Relaxed surfaces of K2LaTh5O11N (Cm)

Miller indices refer to the conventional cell with roughly a = 6.7 Å, b = 11.6 Å, c = 9.5 Å, beta = 103.7°. A slab's termination, or an adsorbate's site, needn't be the most stable one. Unless it was free, the lattice is the bulk crystal's, which may come from another functional.

A (001) slab (4 K, 2 La, 2 N, 22 O and 10 Th atoms), relaxed in r2SCAN with the first 20 atoms held:
40
Lattice="6.6057 0 0 3.3028 5.7282 0 0 0 34.7499" pbc="T T F"
O 6.603 0 13.409
O 3.357 1.924 13.383
O 6.659 3.804 13.383
La 2.235 0 14.246
Th 5.543 1.903 14.229
Th 2.24 3.825 14.229
O 4.48 0 15.288
O 7.723 2.081 15.31
O 4.42 3.648 15.31
K 3.322 1.898 17.375
K 6.625 3.83 17.375
N 2.328 0 19.507
O 5.534 1.986 19.485
O 2.231 3.742 19.485
Th 4.435 0 20.511
Th 1.188 1.86 20.514
Th 4.491 3.868 20.514
O 0.041 0 21.321
O 3.383 1.918 21.381
O 6.686 3.811 21.381
K 2.241 3.8 8.08
O 1.192 2.001 9.905
O 4.335 3.807 9.905
N 7.784 5.664 9.924
Th 0.004 0.004 10.923
Th 3.363 1.856 10.924
Th 6.651 3.858 10.931
O 5.556 1.919 11.792
O 2.251 3.809 11.822
O 5.514 5.725 11.758
O 1.187 1.924 22.956
O 4.488 3.8 22.984
O 7.729 5.725 22.989
Th 3.38 1.908 23.813
Th 6.666 3.826 23.814
La 3.361 5.72 23.819
O 2.323 0.09 24.897
O 5.619 2.002 24.892
O 2.159 3.629 24.917
K 1.124 1.829 26.617
